Relaxed surfaces of MgHf4N5 (I4/m)

Miller indices refer to the conventional cell with roughly a = 7.1 Å, c = 4.5 Å. A slab's termination, or an adsorbate's site, needn't be the most stable one. Unless it was free, the lattice is the bulk crystal's, which may come from another functional.

A (310) slab (20 Hf, 5 Mg and 25 N atoms), relaxed in r2SCAN:
50
Lattice="4.4804 0 0 2.2402 11.2491 0 0 0 24.0635" pbc="T T F"
N 4.481 2.236 7.424
N 2.24 0.004 7.521
N 2.24 4.529 7.523
N 4.481 6.748 7.49
Mg 4.48 8.992 7.527
Hf 2.241 2.283 7.633
Hf 2.24 6.759 7.641
N 2.24 9.005 7.574
Hf 2.24 11.246 7.603
Hf 4.48 4.496 7.666
N 2.24 2.286 9.739
N 4.481 0.003 9.769
Hf 4.48 2.253 9.771
Mg 2.24 4.516 9.8
N 4.481 4.518 9.766
N 2.24 6.738 9.768
Hf 4.481 6.775 9.783
Hf 2.24 9.033 9.79
N 4.481 8.987 9.802
Hf 4.481 11.207 9.804
Mg 0 0 12.032
N 2.24 0 12.032
Hf 2.24 2.249 11.977
N 4.48 2.212 12.042
N 2.24 4.477 11.967
Hf 4.48 4.527 12.018
Hf 2.24 6.722 12.045
N 2.241 9.037 12.021
N 4.481 6.772 12.096
Hf 4.48 9 12.087
Hf 2.24 0.042 14.26
Hf 4.48 2.216 14.274
N 2.24 2.262 14.261
Hf 2.24 4.474 14.281
N 4.48 4.511 14.296
N 2.24 6.731 14.297
Mg 4.48 6.733 14.263
Hf 2.241 8.997 14.293
N 4.48 8.963 14.325
N 2.24 11.246 14.295
Hf 4.48 4.49 16.422
Hf 2.24 6.753 16.398
Hf 4.48 8.966 16.431
Hf 4.48 0.004 16.461
N 4.48 2.244 16.489
Mg 2.24 2.257 16.537
N 4.48 6.72 16.54
N 4.481 11.245 16.542
N 2.24 4.501 16.573
N 2.24 9.013 16.64

A (001) slab (20 Hf, 5 Mg and 25 N atoms), relaxed in r2SCAN:
50
Lattice="7.1146 0 0 0 7.1146 0 0 0 23.9609" pbc="T T F"
Mg 0 0 7.493
N 4.955 0.707 7.469
N 0.707 2.16 7.469
N 3.557 3.557 7.473
N 6.408 4.955 7.469
N 2.16 6.408 7.469
Hf 2.817 1.421 7.612
Hf 5.694 2.817 7.612
Hf 1.421 4.298 7.612
Hf 4.298 5.694 7.612
N 2.873 1.449 9.719
N 5.665 2.873 9.719
N 1.449 4.242 9.719
N 4.242 5.665 9.719
N 0 0 9.753
Hf 5.017 0.713 9.761
Hf 0.713 2.097 9.761
Mg 3.557 3.557 9.773
Hf 6.402 5.017 9.761
Hf 2.097 6.402 9.761
Mg 0 0 11.98
N 4.996 0.68 11.98
Hf 2.794 1.431 11.98
N 0.68 2.118 11.98
Hf 5.683 2.794 11.98
N 3.557 3.557 11.98
Hf 1.431 4.321 11.98
N 6.434 4.996 11.98
Hf 4.321 5.683 11.98
N 2.118 6.434 11.98
N 0 0 14.207
Hf 5.017 0.713 14.199
N 2.873 1.449 14.242
Hf 0.713 2.097 14.199
N 5.665 2.873 14.242
Mg 3.557 3.557 14.188
N 1.449 4.242 14.242
Hf 6.402 5.017 14.199
N 4.242 5.665 14.242
Hf 2.097 6.402 14.199
Hf 2.817 1.421 16.349
Hf 5.694 2.817 16.349
Hf 1.421 4.298 16.349
Hf 4.298 5.694 16.349
Mg 0 0 16.468
N 4.955 0.707 16.492
N 0.707 2.16 16.492
N 3.557 3.557 16.488
N 6.408 4.955 16.492
N 2.16 6.408 16.492

A (100) slab (24 Hf, 6 Mg and 30 N atoms), relaxed in r2SCAN:
60
Lattice="4.4804 0 0 0 14.2291 0 0 0 25.6718" pbc="T T F"
Mg 0 13.998 7.557
N 2.24 14.057 7.61
N 0 4.859 8.197
N 0 12.007 8.211
Hf 2.24 12.096 8.342
Hf 2.24 4.893 8.359
N 2.24 9.983 8.946
N 2.24 2.926 8.977
Hf 0 2.914 9.081
Hf 0 10.011 9.088
Hf 2.24 0.788 9.475
N 0 0.708 9.577
N 0 7.905 9.635
Hf 2.24 7.953 9.683
Hf 0 5.814 10.206
N 2.24 5.664 10.322
Hf 0 12.848 10.368
N 2.24 12.803 10.357
N 0 3.563 11.051
Mg 2.24 3.553 11.1
N 0 10.687 11.063
Mg 2.24 10.7 11.111
N 2.24 1.42 11.721
N 2.24 8.556 11.716
Hf 0 1.412 11.795
Hf 0 8.543 11.831
Hf 2.24 6.358 12.437
N 0 6.423 12.48
Hf 2.24 13.497 12.503
N 0 13.554 12.536
N 2.24 4.232 13.136
Hf 0 4.289 13.169
Hf 0 11.429 13.235
N 2.24 11.364 13.191
Hf 2.24 9.244 13.841
Hf 2.24 2.145 13.877
N 0 2.137 13.951
N 0 9.23 13.956
Mg 0 0.004 14.572
Mg 0 7.086 14.561
N 2.24 7.099 14.609
N 2.24 14.223 14.621
Hf 2.24 4.938 15.304
N 0 4.984 15.315
N 0 12.123 15.35
Hf 2.24 11.972 15.466
Hf 0 9.833 15.989
N 2.24 9.882 16.037
N 2.24 2.85 16.095
Hf 0 2.77 16.197
Hf 2.24 0.643 16.59
Hf 2.24 7.775 16.584
N 0 0.631 16.695
N 0 7.803 16.726
Hf 0 5.69 17.33
Hf 0 12.894 17.313
N 2.24 5.779 17.461
N 2.24 12.928 17.474
N 0 3.73 18.061
Mg 2.24 3.788 18.115
